Relaxed point defects in Sr3Ba3Sc2Ir2O12 (R32)

Each is one defect in a periodic cell, named by the atoms that it adds and removes. Nearby atoms may have rearranged, and its site needn't be the most stable one. Unless it was free, the lattice is the bulk crystal's, which may come from another functional.

One O vacancy (Ba9Ir6O35Sc6Sr9, charge +2), loosely relaxed in r2SCAN:
65
Lattice="4.9782 -8.6225 0 -4.9782 -8.6225 0 0 0 -11.2559" pbc="T T T"
Sr -1.834 -14.028 -11.226
Sr -1.835 -3.195 -11.231
Sc 4.781 -8.689 -11.076
Sr -1.162 -8.65 -11.142
O 0.646 -12.904 -10.882
O -1.557 -11.337 -10.841
O 0.901 -10.208 -10.844
Ir -0.009 -5.774 -10.328
O -3.42 -8.797 -10.033
O -0.737 -15.768 -9.771
O 3.939 -9.975 -9.719
Sc 0.01 -11.503 -9.366
Ba -3.152 -6.077 -9.412
Ba 1.299 -2.885 -9.374
Ba 1.81 -8.285 -9.304
O -0.67 -7.251 -8.966
O 1.587 -5.554 -8.966
O -0.977 -4.471 -8.975
Ir -4.957 -8.628 -8.456
O 0.912 -12.772 -7.91
O -1.545 -11.656 -7.913
O 0.652 -10.077 -7.901
Sr -1.329 -14.337 -7.505
Sr 3.138 -11.239 -7.492
Sr -1.785 -8.932 -7.5
Sc -0.006 -5.748 -7.521
O 3.5 -8.452 -7.086
O -3.991 -7.379 -7.136
O 0.697 -1.414 -7.12
Ir 0.006 -11.494 -6.55
O -0.908 -7.079 -6.074
O 1.624 -5.903 -6.087
O -0.662 -4.288 -6.076
Ba 1.822 -14.061 -5.645
Ba -3.146 -11.784 -5.634
Sc -4.908 -8.627 -5.645
Ba 1.371 -8.632 -5.647
O -0.673 -12.936 -5.188
O 1.594 -11.343 -5.177
O -0.919 -10.16 -5.211
Ir 0.025 -5.756 -4.728
O 0.411 -15.727 -4.174
O 3.557 -9.129 -4.21
O -3.938 -9.75 -4.107
Sr -1.714 -8.307 -3.868
Sc -0.022 -11.469 -3.762
Sr 3.111 -5.914 -3.812
Sr -1.34 -2.977 -3.77
O 0.717 -7.173 -3.378
O -1.538 -5.649 -3.372
O 0.9 -4.461 -3.351
Ir 4.869 -8.562 -2.812
O -0.981 -12.774 -2.307
O 1.584 -11.633 -2.32
O -0.732 -9.958 -2.277
Ba 1.325 -14.246 -1.935
Ba -3.177 -11.175 -1.861
Ba 1.81 -8.967 -1.887
Sc 0.019 -5.776 -1.894
O -0.662 -15.965 -1.382
O -0.662 -1.419 -1.385
Ir -0.025 -11.466 -0.953
O -1.553 -6.048 -0.454
O 0.986 -7.01 -0.415
O 0.589 -4.328 -0.423

One O vacancy (Ba9Ir6O35Sc6Sr9, charge +1, atomic moments summing to 0.7 μB), loosely relaxed in r2SCAN:
65
Lattice="4.9782 -8.6225 0 -4.9782 -8.6225 0 0 0 -11.2559" pbc="T T T"
Sr -1.835 -3.188 -11.251
Sr -1.18 -8.653 -11.181
Sc 4.782 -8.639 -11.162
Sr 3.135 -5.435 -11.247
O 0.649 -12.906 -10.873
O -1.55 -11.322 -10.846
O 0.906 -10.209 -10.845
Ir -0.024 -5.773 -10.32
O -3.434 -8.777 -10.043
O -0.734 -15.752 -9.767
O 3.945 -9.941 -9.766
Sc 0.008 -11.504 -9.373
Ba -3.157 -6.077 -9.402
Ba 1.296 -2.869 -9.394
Ba 1.807 -8.288 -9.315
O -0.684 -7.251 -8.956
O 1.578 -5.556 -8.961
O -0.976 -4.452 -8.97
Ir -4.967 -8.625 -8.468
O 0.908 -12.776 -7.914
O -1.547 -11.658 -7.919
O 0.647 -10.083 -7.901
Sr -1.329 -14.352 -7.51
Sr 3.148 -11.22 -7.503
Sr -1.807 -8.931 -7.49
Sc -0.009 -5.744 -7.518
O 3.489 -8.46 -7.091
O -4.016 -7.383 -7.119
O 0.667 -1.423 -7.119
Ir 0.006 -11.504 -6.55
O -0.926 -7.069 -6.075
O 1.614 -5.921 -6.092
O -0.657 -4.274 -6.079
Ba 1.841 -14.052 -5.64
Sc -4.929 -8.633 -5.605
Ba 1.35 -8.627 -5.638
Ba 1.845 -3.194 -5.638
O -0.657 -12.967 -5.178
O 1.605 -11.333 -5.182
O -0.927 -10.176 -5.21
Ir 0.019 -5.748 -4.723
O 3.482 -8.866 -4.163
O 0.649 -15.807 -4.146
O -3.978 -9.858 -4.137
Sr -1.767 -8.314 -3.865
Sc -0.009 -11.479 -3.758
Sr 3.168 -6.027 -3.766
Sr -1.321 -2.879 -3.764
O 0.684 -7.169 -3.371
O -1.537 -5.596 -3.359
O 0.922 -4.48 -3.351
Ir -4.887 -8.599 -2.739
O -0.956 -12.785 -2.314
O 1.601 -11.646 -2.317
O -0.713 -9.971 -2.287
Ba 1.3 -14.307 -1.91
Ba -3.157 -11.201 -1.864
Ba 1.852 -8.941 -1.908
Sc 0.004 -5.771 -1.897
O 4.089 -7.302 -1.406
O -0.633 -1.458 -1.39
Ir -0.01 -11.47 -0.956
O 0.937 -7.027 -0.407
O -1.568 -6.026 -0.442
O 0.595 -4.34 -0.417

One Ba vacancy (Ba8Ir6O36Sc6Sr9, charge -2), relaxed in r2SCAN:
65
Lattice="4.9782 -8.6225 0 -4.9782 -8.6225 0 0 0 -11.2559" pbc="T T T"
Sr 3.14 -11.771 -11.239
O 0.641 -12.937 -10.87
O -1.558 -11.345 -10.86
O 0.923 -10.234 -10.854
Ir 0.002 -5.742 -10.289
O -0.658 -15.756 -9.823
O 4.013 -9.921 -9.819
O -3.362 -8.805 -9.848
Sc -0.007 -11.521 -9.395
Ba -3.125 -6.086 -9.366
Ba 1.28 -2.858 -9.353
Ba 1.826 -8.309 -9.276
O -0.653 -7.232 -8.943
O 1.614 -5.58 -8.944
O -0.948 -4.44 -8.912
Ir -4.967 -8.617 -8.458
O 0.897 -12.797 -7.923
O -1.56 -11.68 -7.923
O 0.628 -10.132 -7.947
Sr -1.351 -14.396 -7.481
Sc 0.011 -5.757 -7.455
Sr 3.049 -11.081 -7.371
Sr -1.618 -8.929 -7.412
O 3.448 -8.419 -7.104
O -4.044 -7.365 -7.104
O 0.617 -1.426 -7.096
Ir -0.006 -11.526 -6.559
O 1.598 -5.827 -6.062
O -0.678 -4.24 -6.057
O -0.975 -7.01 -6.049
Ba -3.145 -11.795 -5.626
Sc 4.945 -8.622 -5.629
Ba -3.146 -5.448 -5.629
O -0.678 -13.005 -5.204
O 1.597 -11.415 -5.195
O -0.977 -10.232 -5.21
Ir -0.006 -5.717 -4.699
O 0.62 -15.819 -4.163
O -4.05 -9.882 -4.153
O 3.448 -8.82 -4.155
Sr 3.049 -6.162 -3.89
Sc 0.011 -11.486 -3.805
Sr -1.616 -8.311 -3.847
Sr -1.351 -2.847 -3.775
O 0.629 -7.11 -3.312
O -1.56 -5.564 -3.336
O 0.896 -4.446 -3.334
Ir -4.968 -8.625 -2.8
O -0.948 -12.801 -2.347
O 1.614 -11.661 -2.313
O -0.652 -10.01 -2.318
Ba 1.827 -8.932 -1.98
Ba 1.281 -14.382 -1.91
Ba -3.126 -11.156 -1.892
Sc -0.007 -5.721 -1.865
O -3.364 -8.437 -1.409
O 4.014 -7.319 -1.44
O -0.659 -1.485 -1.436
Ir 0.002 -11.499 -0.97
O 0.924 -7.008 -0.403
O -1.558 -5.897 -0.4
O 0.64 -4.305 -0.389
Sr -1.317 -8.622 -0.001
Sc 4.97 -8.62 -0.001
Sr 3.139 -5.47 -0.02

One Sc vacancy (Ba9Ir6O36Sc5Sr9, charge -3), loosely relaxed in r2SCAN:
65
Lattice="4.9782 -8.6225 0 -4.9782 -8.6225 0 0 0 -11.2559" pbc="T T T"
O 0.606 -12.931 -10.864
O -1.541 -11.298 -10.863
O 0.945 -10.255 -10.863
Ir 0.003 -5.748 -10.283
O -0.737 -15.579 -9.549
O 3.909 -10.094 -9.547
O -3.165 -8.812 -9.547
Sc 0.004 -11.495 -9.4
Ba 1.946 -8.318 -9.436
Ba -3.202 -6.146 -9.445
Ba 1.261 -2.773 -9.447
O -0.601 -7.235 -8.921
O 1.588 -5.524 -8.917
O -0.982 -4.484 -8.917
Ir -4.975 -8.621 -8.427
O 0.922 -12.762 -7.928
O -1.554 -11.66 -7.929
O 0.638 -10.064 -7.927
Sr -1.335 -14.356 -7.504
Sr 3.148 -11.218 -7.504
Sr -1.805 -8.912 -7.508
Sc 0.001 -5.748 -7.52
O 3.403 -8.433 -7.082
O -4.026 -7.346 -7.08
O 0.628 -1.459 -7.082
Ir 0.002 -11.495 -6.566
O -0.947 -7.046 -6.057
O 1.6 -5.919 -6.057
O -0.653 -4.277 -6.055
Ba 1.838 -14.052 -5.621
Sc -4.975 -8.622 -5.63
Ba 1.303 -8.619 -5.633
Ba 1.84 -3.191 -5.634
O -0.652 -12.965 -5.204
O 1.6 -11.322 -5.202
O -0.946 -10.195 -5.202
Ir 0.002 -5.747 -4.693
O 0.628 -15.784 -4.177
O -4.026 -9.896 -4.179
O 3.403 -8.809 -4.179
Sr -1.806 -8.329 -3.752
Sr 3.149 -6.023 -3.758
Sr -1.335 -2.889 -3.753
Sc 0.002 -11.494 -3.74
O 0.64 -7.178 -3.332
O -1.554 -5.582 -3.33
O 0.923 -4.482 -3.33
Ir -4.976 -8.622 -2.831
O -0.982 -12.758 -2.343
O 1.59 -11.718 -2.34
O -0.6 -10.009 -2.34
Sc 0.003 -5.749 -1.859
Ba 1.262 -14.468 -1.817
Ba -3.202 -11.096 -1.812
Ba 1.947 -8.925 -1.821
O -3.165 -8.43 -1.714
O 3.909 -7.148 -1.713
O -0.737 -1.664 -1.711
Ir 0.003 -11.495 -0.976
O 0.947 -6.987 -0.396
O -1.541 -5.947 -0.396
O 0.602 -4.311 -0.396
Sr -1.776 -14.16 0
Sr -1.419 -8.622 -0.002
Sr -1.776 -3.082 -0.003

One Sc vacancy (Ba9Ir6O36Sc5Sr9, charge -2, atomic moments summing to 1 μB), loosely relaxed in r2SCAN:
65
Lattice="4.9782 -8.6225 0 -4.9782 -8.6225 0 0 0 -11.2559" pbc="T T T"
O 0.596 -12.938 -10.859
O -1.543 -11.29 -10.859
O 0.952 -10.26 -10.858
Ir 0.003 -5.749 -10.292
O -0.724 -15.621 -9.542
O 3.933 -10.067 -9.541
O -3.207 -8.807 -9.54
Sc 0.002 -11.495 -9.395
Ba 1.918 -8.314 -9.432
Ba -3.184 -6.127 -9.439
Ba 1.271 -2.799 -9.441
O -0.607 -7.235 -8.932
O 1.592 -5.53 -8.929
O -0.98 -4.479 -8.929
Ir -4.976 -8.621 -8.448
O 0.92 -12.762 -7.922
O -1.554 -11.658 -7.922
O 0.641 -10.065 -7.921
Sr -1.343 -14.334 -7.505
Sr 3.134 -11.235 -7.504
Sr -1.783 -8.915 -7.509
Sc 0.001 -5.748 -7.523
O 3.425 -8.444 -7.095
O -4.048 -7.355 -7.092
O 0.631 -1.432 -7.095
Ir 0.002 -11.494 -6.56
O -0.946 -7.048 -6.062
O 1.601 -5.917 -6.062
O -0.653 -4.276 -6.06
Ba 1.837 -14.054 -5.622
Sc -4.974 -8.617 -5.629
Ba 1.308 -8.619 -5.632
Ba 1.837 -3.185 -5.633
O -0.654 -12.966 -5.2
O 1.601 -11.322 -5.196
O -0.946 -10.192 -5.198
Ir 0.002 -5.747 -4.699
O 0.63 -15.805 -4.165
O -4.047 -9.881 -4.165
O 3.424 -8.793 -4.165
Sr -1.784 -8.326 -3.751
Sr 3.134 -6.005 -3.758
Sc 0 -11.495 -3.736
Sr -1.342 -2.909 -3.75
O 0.642 -7.177 -3.337
O -1.554 -5.583 -3.337
O 0.922 -4.481 -3.337
Ir -4.975 -8.62 -2.812
O -0.98 -12.766 -2.331
O 1.591 -11.713 -2.33
O -0.608 -10.009 -2.328
Sc 0.003 -5.748 -1.864
Ba 1.272 -14.442 -1.823
Ba -3.187 -11.118 -1.819
Ba 1.921 -8.93 -1.826
O -3.206 -8.439 -1.719
O 3.936 -7.181 -1.72
O -0.723 -1.628 -1.717
Ir 0.002 -11.497 -0.967
O 0.956 -6.983 -0.401
O -1.541 -5.959 -0.402
O 0.598 -4.307 -0.4
Sr -1.771 -14.17 0.001
Sr -1.431 -8.624 -0.001
Sr -1.767 -3.071 -0.005

One Ir vacancy (Ba9Ir5O36Sc6Sr9, charge -3), loosely relaxed in r2SCAN:
65
Lattice="4.9782 -8.6225 0 -4.9782 -8.6225 0 0 0 -11.2559" pbc="T T T"
Sc 4.976 -8.621 -11.006
O 0.691 -12.889 -10.851
O 0.861 -10.198 -10.85
O -1.552 -11.395 -10.85
Ir -0.001 -5.747 -10.276
O -0.691 -15.635 -9.93
O 3.927 -10.021 -9.931
O -3.246 -8.832 -9.931
Sc 0 -11.495 -9.365
Ba -3.202 -6.151 -9.352
Ba 1.256 -2.777 -9.351
Ba 1.939 -8.312 -9.342
O -0.643 -7.228 -8.918
O 1.597 -5.558 -8.914
O -0.964 -4.451 -8.917
O 0.865 -12.794 -7.914
O -1.558 -11.602 -7.915
O 0.688 -10.093 -7.914
Sr -1.279 -14.537 -7.56
Sr 3.273 -11.07 -7.562
Sr -1.995 -8.874 -7.561
Sc -0.004 -5.745 -7.487
O 3.323 -8.346 -7.018
O -3.907 -7.319 -7.016
O 0.593 -1.571 -7.019
Ir -0.002 -11.494 -6.555
O -0.941 -7.053 -6.045
O 1.598 -5.906 -6.046
O -0.667 -4.278 -6.044
Sc -4.976 -8.618 -5.901
Ba 1.847 -14.023 -5.592
Ba 1.272 -8.621 -5.604
Ba 1.856 -3.214 -5.596
O -0.647 -12.973 -5.182
O 1.597 -11.308 -5.177
O -0.961 -10.195 -5.182
Ir -0.002 -5.745 -4.677
O -4.012 -9.864 -4.152
O 3.421 -8.837 -4.157
O 0.594 -15.782 -4.149
Sc -0.005 -11.493 -3.754
Sr -1.925 -8.343 -3.79
Sr 3.217 -6.115 -3.796
Sr -1.296 -2.78 -3.789
O 0.672 -7.158 -3.312
O -1.559 -5.623 -3.309
O 0.883 -4.457 -3.308
Ir 4.976 -8.62 -2.813
O -0.949 -12.811 -2.327
O 1.609 -11.657 -2.328
O -0.672 -10.016 -2.325
Sc 0 -5.747 -1.861
Ba 1.274 -14.415 -1.837
Ba -3.172 -11.131 -1.83
Ba 1.891 -8.938 -1.843
O -3.355 -8.422 -1.481
O 3.989 -7.304 -1.489
O -0.651 -1.508 -1.488
Ir -0.001 -11.494 -0.959
O 0.938 -6.994 -0.389
O -1.548 -5.938 -0.391
O 0.61 -4.311 -0.388
Sr -1.311 -8.612 -0.041
Sr 3.135 -5.443 -0.047
Sr -1.826 -3.185 -0.048

One interstitial O atom (Ba9Ir6O37Sc6Sr9, charge -2), loosely relaxed in r2SCAN:
67
Lattice="4.9782 -8.6225 0 -4.9782 -8.6225 0 0 0 -11.2559" pbc="T T T"
Sr 3.123 -5.435 -11.253
O 0.615 -12.909 -10.831
O -1.581 -11.314 -10.826
O 0.905 -10.231 -10.829
Ir -0.006 -5.753 -10.334
O -3.357 -8.786 -9.857
O -0.695 -15.723 -9.849
O 4.025 -9.909 -9.835
Sc -0.024 -11.497 -9.354
Ba 1.854 -8.301 -9.37
Ba -3.15 -6.066 -9.392
Ba 1.277 -2.85 -9.381
O -0.664 -7.256 -8.996
O 1.598 -5.567 -8.972
O -0.963 -4.462 -9
Ir 0.032 -17.17 -8.491
O 0.858 -12.79 -7.901
O -1.578 -11.643 -7.933
O 0.66 -10.102 -7.884
Sr -1.349 -14.336 -7.483
Sr 3.099 -11.289 -7.547
Sr -1.786 -8.926 -7.493
Sc 0.003 -5.826 -7.532
O -4.042 -9.904 -7.249
O 3.431 -8.162 -7.201
O -4.029 -7.3 -7.164
Ir -0.066 -11.526 -6.525
O -0.72 -4.462 -6.183
O -0.916 -7.152 -6.055
O 1.573 -5.955 -6.083
Ba 1.65 -3.123 -5.659
Ba 1.791 -14.099 -5.623
O 3.856 -10.38 -5.643
Sc 4.874 -8.752 -5.636
Ba 1.44 -8.747 -5.607
O -0.808 -12.965 -5.209
O -1.001 -10.213 -5.178
O 1.424 -11.478 -5.063
Ir -0.024 -5.801 -4.734
O 0.656 -15.757 -4.099
O -3.883 -9.752 -4.064
O 3.369 -8.413 -3.994
Sr -1.832 -8.321 -3.778
Sr 3.085 -5.989 -3.777
Sc -0.107 -11.511 -3.721
Sr -1.393 -2.935 -3.744
O -1.578 -5.627 -3.359
O 0.859 -4.47 -3.374
O 0.621 -7.177 -3.33
Ir 0.017 -17.161 -2.765
O -1.002 -12.806 -2.263
O 1.568 -11.661 -2.262
O -0.684 -10.001 -2.283
Ba 1.28 -14.356 -1.883
Ba -3.182 -11.149 -1.873
Ba 1.842 -8.931 -1.882
Sc -0.022 -5.754 -1.907
O -3.344 -8.448 -1.405
O 4.008 -7.271 -1.402
O -0.671 -1.445 -1.423
Ir -0.03 -11.484 -0.926
O 0.93 -7.002 -0.434
O -1.559 -5.923 -0.431
O 0.601 -4.312 -0.428
Sc -0.008 -17.222 -0.002
Sr 3.146 -11.767 -0.015
Sr -1.324 -8.623 -0.004

One interstitial O atom (Ba9Ir6O37Sc6Sr9, charge -1, atomic moments summing to 0.9 μB), loosely relaxed in r2SCAN:
67
Lattice="4.9782 -8.6225 0 -4.9782 -8.6225 0 0 0 -11.2559" pbc="T T T"
Sc 4.957 -8.621 -11.254
Sr 3.13 -5.444 -11.249
O 0.61 -12.911 -10.832
O -1.584 -11.317 -10.828
O 0.895 -10.232 -10.829
Ir -0.009 -5.756 -10.334
O -3.379 -8.778 -9.857
O -0.684 -15.745 -9.84
O 4.024 -9.907 -9.829
Sc -0.029 -11.494 -9.352
Ba 1.834 -8.303 -9.374
Ba -3.143 -6.052 -9.388
Ba 1.274 -2.869 -9.393
O -0.67 -7.255 -8.996
O 1.6 -5.573 -8.976
O -0.962 -4.461 -8.996
Ir 0.034 -17.172 -8.492
O 0.851 -12.785 -7.896
O -1.589 -11.633 -7.924
O 0.65 -10.095 -7.879
Sr -1.353 -14.32 -7.487
Sr 3.095 -11.289 -7.531
Sr -1.777 -8.924 -7.494
Sc 0.001 -5.824 -7.533
O -4.083 -9.894 -7.271
O 3.455 -8.182 -7.224
O -4.025 -7.31 -7.16
Ir -0.071 -11.519 -6.522
O -0.717 -4.456 -6.173
O -0.905 -7.153 -6.056
O 1.583 -5.952 -6.084
Ba 1.651 -3.118 -5.654
Ba 1.792 -14.096 -5.627
O 3.898 -10.353 -5.63
Ba 1.437 -8.739 -5.612
Sc 4.9 -8.716 -5.642
O -0.807 -12.961 -5.206
O -1.004 -10.205 -5.176
O 1.431 -11.463 -5.072
Ir -0.015 -5.802 -4.735
O 0.64 -15.754 -4.105
O -3.901 -9.722 -4.035
O 3.404 -8.453 -3.97
Sr -1.804 -8.309 -3.777
Sr 3.083 -5.979 -3.778
Sc -0.105 -11.512 -3.722
Sr -1.4 -2.953 -3.743
O -1.57 -5.634 -3.363
O 0.865 -4.471 -3.377
O 0.642 -7.181 -3.34
Ir 0.014 -17.16 -2.771
O -1.002 -12.812 -2.264
O 1.564 -11.662 -2.263
O -0.691 -10.001 -2.28
Ba 1.288 -14.34 -1.883
Ba -3.173 -11.169 -1.868
Ba 1.82 -8.941 -1.867
Sc -0.016 -5.757 -1.908
O -3.377 -8.447 -1.431
O 4.025 -7.292 -1.411
O -0.671 -1.445 -1.436
Ir -0.035 -11.488 -0.926
O 0.925 -7.007 -0.432
O -1.56 -5.922 -0.432
O 0.604 -4.319 -0.429
Sr 3.142 -11.772 -0.011
Sr -1.337 -8.619 -0.009

One interstitial Ba atom (Ba10Ir6O36Sc6Sr9, charge +2), loosely relaxed in r2SCAN:
67
Lattice="4.9782 -8.6225 0 -4.9782 -8.6225 0 0 0 -11.2559" pbc="T T T"
Sr 3.178 -11.734 -11.248
O 0.58 -12.861 -10.925
O -1.524 -11.223 -10.855
O 0.962 -10.211 -10.856
Ir 0.025 -5.69 -10.325
Ba -3.329 -6.222 -10.005
O -0.715 -15.748 -9.873
O -3.379 -8.793 -9.871
O 4.058 -9.844 -9.82
Sc 0.008 -11.454 -9.39
Ba 1.838 -8.253 -9.42
Ba 1.331 -2.797 -9.403
O 1.712 -5.531 -9.005
O -0.873 -4.359 -8.998
O -0.687 -7.091 -8.892
Ir 0.039 -17.137 -8.477
O 0.919 -12.76 -7.927
O -1.537 -11.63 -7.921
O 0.589 -10 -7.936
Sr -1.194 -14.295 -7.519
Ba 3.182 -10.967 -7.488
Sr -1.763 -8.973 -7.519
Sr -2.235 -5.673 -7.52
Sc 0.363 -5.704 -7.505
O -4.226 -9.883 -7.094
O 3.489 -8.254 -7.093
O -4 -7.202 -7.112
Ir -0.009 -11.425 -6.553
O -0.848 -7.021 -6.086
O -0.656 -4.303 -6.132
O 1.724 -5.839 -6.02
Sc 0.054 -17.121 -5.641
Ba -3.141 -11.716 -5.616
Ba 1.334 -8.551 -5.612
O -0.722 -12.838 -5.156
O -0.963 -10.092 -5.243
O 1.548 -11.18 -5.124
Ba 1.636 -13.75 -5.046
Ir 0.03 -5.694 -4.711
O -4.021 -9.779 -4.16
O 3.472 -8.768 -4.183
O 0.596 -15.738 -4.102
Sr -1.808 -8.246 -3.78
Sc -0.071 -11.333 -3.718
Sr 3.096 -5.961 -3.74
Sr -1.263 -2.719 -3.698
O 0.709 -7.09 -3.357
O 0.893 -4.385 -3.358
O -1.51 -5.59 -3.33
Ir 0.004 -17.184 -2.794
O 1.587 -11.641 -2.366
O -0.964 -12.717 -2.329
O -0.673 -9.893 -2.305
Ba 1.259 -14.296 -1.888
Ba -3.135 -11.106 -1.873
Ba 1.848 -8.883 -1.897
Sc 0.047 -5.688 -1.889
O -0.666 -1.46 -1.468
O -3.385 -8.335 -1.4
O 4.018 -7.258 -1.449
Ir -0.002 -11.42 -0.978
O -1.506 -5.781 -0.463
O 0.904 -6.992 -0.421
O 0.708 -4.286 -0.414
Sc 4.928 -8.63 -0.057
Sr -1.258 -8.643 -0.049
Sr 3.096 -5.399 -0.035

One interstitial Ba atom (Ba10Ir6O36Sc6Sr9, charge +1, atomic moments summing to 0.7 μB), loosely relaxed in r2SCAN:
67
Lattice="4.9782 -8.6225 0 -4.9782 -8.6225 0 0 0 -11.2559" pbc="T T T"
Sr 3.178 -11.734 -11.253
O 0.592 -12.854 -10.929
O -1.521 -11.229 -10.855
O 0.955 -10.206 -10.862
Ir 0.021 -5.697 -10.346
O -0.703 -15.743 -9.886
O -3.377 -8.784 -9.87
Ba -3.322 -6.185 -9.938
O 4.055 -9.837 -9.822
Sc 0.014 -11.455 -9.388
Ba 1.832 -8.25 -9.414
Ba 1.312 -2.824 -9.395
O 1.781 -5.557 -9.089
O -0.952 -4.354 -9.084
O -0.729 -7.103 -8.95
Ir 0.043 -17.127 -8.481
O 0.939 -12.765 -7.925
O -1.522 -11.628 -7.932
O 0.597 -10.005 -7.938
Sr -1.165 -14.285 -7.517
Ba 3.193 -10.993 -7.484
Sr -1.76 -8.96 -7.522
Sr -2.117 -5.697 -7.478
Sc 0.514 -5.622 -7.527
O -4.224 -9.866 -7.098
O 3.494 -8.246 -7.098
O -3.99 -7.191 -7.123
Ir -0.005 -11.426 -6.556
O -0.929 -7.064 -5.969
O 1.76 -5.832 -5.96
O -0.773 -4.272 -5.992
Sc 0.054 -17.114 -5.647
Ba -3.167 -11.729 -5.633
Ba 1.316 -8.525 -5.637
O -0.97 -10.099 -5.253
O -0.729 -12.838 -5.165
Ba 1.632 -13.747 -5.057
O 1.535 -11.162 -5.12
Ir 0.015 -5.701 -4.68
O -4.026 -9.774 -4.166
O 3.467 -8.769 -4.195
O 0.586 -15.737 -4.104
Sr -1.816 -8.251 -3.792
Sc -0.083 -11.332 -3.728
Sr 3.093 -5.958 -3.738
Sr -1.264 -2.727 -3.724
O 0.726 -7.103 -3.345
O -1.524 -5.607 -3.308
O 0.893 -4.383 -3.345
Ir -0.005 -17.187 -2.8
O 1.582 -11.65 -2.377
O -0.963 -12.724 -2.327
O -0.677 -9.897 -2.308
Ba 1.257 -14.309 -1.874
Ba -3.137 -11.103 -1.875
Ba 1.849 -8.895 -1.903
Sc 0.045 -5.698 -1.889
O 4.012 -7.264 -1.453
O -0.667 -1.461 -1.471
O -3.389 -8.343 -1.408
Ir -0.002 -11.42 -0.982
O -1.518 -5.795 -0.46
O 0.914 -7.002 -0.43
O 0.707 -4.288 -0.43
Sc 4.936 -8.629 -0.052
Sr -1.27 -8.63 -0.034
Sr 3.101 -5.399 -0.046

One interstitial Sr atom (Ba9Ir6O36Sc6Sr10, charge +2), loosely relaxed in r2SCAN:
67
Lattice="4.9782 -8.6225 0 -4.9782 -8.6225 0 0 0 -11.2559" pbc="T T T"
O 0.642 -13.013 -10.862
O -1.51 -11.281 -10.802
O 0.986 -10.308 -10.833
Ir 0.025 -5.776 -10.349
O -0.65 -15.81 -9.836
O 4.092 -9.977 -9.841
O -3.346 -8.803 -9.831
Sc 0.076 -11.615 -9.419
Ba 1.898 -8.338 -9.433
Ba -3.124 -6.114 -9.363
Ba 1.281 -2.939 -9.402
O -0.61 -7.284 -9.064
O 1.607 -5.603 -8.972
O -0.952 -4.492 -8.979
Ir 0.006 -0.027 -8.47
Sr -1.55 -9.211 -8.153
O 0.684 -10.151 -7.953
O 0.942 -12.797 -7.87
O -1.512 -11.744 -7.947
Sr 3.135 -11.262 -7.553
Sc -0.002 -5.787 -7.554
Sr -1.336 -14.385 -7.542
O 3.333 -8.589 -7.181
O 0.704 -1.381 -7.063
O 0.727 -15.939 -7.043
Ir 0 -11.524 -6.543
O -0.975 -7.092 -6.146
O 1.591 -5.982 -6.108
O -0.667 -4.328 -6.112
Sr -2.689 -8.657 -5.657
Ba 1.812 -3.33 -5.681
Ba 1.813 -13.979 -5.595
Ba 1.227 -8.651 -5.641
Sc 4.648 -8.648 -5.64
O -0.666 -12.975 -5.166
O 1.593 -11.323 -5.171
O -0.974 -10.21 -5.125
Ir 0 -5.78 -4.734
O 0.714 -15.929 -4.224
O 0.733 -1.361 -4.242
O 3.333 -8.715 -4.104
Sc 0.001 -11.514 -3.723
Sr 3.131 -6.042 -3.73
Sr -1.334 -2.923 -3.73
O 0.942 -4.509 -3.406
O 0.68 -7.156 -3.324
O -1.513 -5.566 -3.332
Sr -1.553 -8.11 -3.163
Ir 0.009 -0.032 -2.817
O -0.956 -12.807 -2.301
O 1.606 -11.708 -2.305
O -0.606 -10.017 -2.214
Ba 1.282 -14.365 -1.88
Ba -3.125 -11.191 -1.917
Ba 1.899 -8.972 -1.852
Sc 0.069 -5.692 -1.862
O -3.342 -8.498 -1.462
O 4.089 -7.326 -1.448
O -0.649 -1.494 -1.45
Ir 0.024 -11.528 -0.928
O -1.516 -5.997 -0.469
O 0.963 -7.012 -0.447
O 0.662 -4.301 -0.417
Sr -1.799 -14.107 -0.009
Sc -4.954 -8.652 -0.016
Sr -1.271 -8.645 -0.019
Sr -1.796 -3.202 -0.021

One interstitial Sr atom (Ba9Ir6O36Sc6Sr10, charge +1, atomic moments summing to 0.6 μB), loosely relaxed in r2SCAN:
67
Lattice="4.9782 -8.6225 0 -4.9782 -8.6225 0 0 0 -11.2559" pbc="T T T"
O 0.649 -13.016 -10.858
O -1.53 -11.38 -10.856
O 1.005 -10.322 -10.866
Ir 0.03 -5.746 -10.334
O -0.661 -15.807 -9.833
O 4.077 -9.975 -9.833
O -3.369 -8.797 -9.847
Sc 0.051 -11.582 -9.428
Ba 1.878 -8.341 -9.424
Ba -3.124 -6.109 -9.359
Ba 1.286 -2.928 -9.414
O -0.61 -7.238 -9.043
O 1.621 -5.594 -8.962
O -0.95 -4.467 -8.97
Ir -0.002 -0.023 -8.467
Sr -1.58 -9.2 -8.204
O 0.939 -12.791 -7.887
O -1.521 -11.745 -7.944
O 0.7 -10.15 -7.933
Sr -1.328 -14.378 -7.542
Sr 3.129 -11.249 -7.549
Sc 0.006 -5.77 -7.547
O 3.33 -8.574 -7.175
O 0.685 -1.388 -7.064
O 0.728 -15.937 -7.043
Ir 0.004 -11.531 -6.546
O -0.953 -7.065 -6.157
O 1.602 -5.969 -6.098
O -0.667 -4.311 -6.101
Ba 1.817 -3.313 -5.677
Ba 1.814 -13.993 -5.601
Sr -2.622 -8.654 -5.645
Sc 4.675 -8.652 -5.643
Ba 1.222 -8.65 -5.646
O -0.666 -12.994 -5.177
O 1.601 -11.335 -5.181
O -0.952 -10.238 -5.118
Ir 0.004 -5.774 -4.733
O 0.681 -15.916 -4.223
O 0.732 -1.365 -4.241
O 3.33 -8.734 -4.111
Sc 0.007 -11.535 -3.732
Sr 3.134 -6.055 -3.737
Sr -1.328 -2.928 -3.739
O 0.937 -4.51 -3.392
O 0.7 -7.156 -3.344
O -1.521 -5.564 -3.336
Sr -1.579 -8.111 -3.09
Ir -0.002 -0.036 -2.819
O -0.953 -12.836 -2.31
O 1.623 -11.713 -2.316
O -0.606 -10.064 -2.236
Ba 1.287 -14.374 -1.876
Ba -3.124 -11.196 -1.919
Ba 1.885 -8.967 -1.855
Sc 0.052 -5.721 -1.853
O 4.077 -7.328 -1.452
O -0.658 -1.499 -1.453
O -3.367 -8.504 -1.441
Ir 0.031 -11.56 -0.946
O 0.992 -6.991 -0.417
O -1.532 -5.918 -0.426
O 0.656 -4.293 -0.421
Sr -1.805 -14.103 -0.005
Sr -1.21 -8.656 -0.011
Sr -1.802 -3.202 -0.023
Sc 0.008 -0.031 -0.016
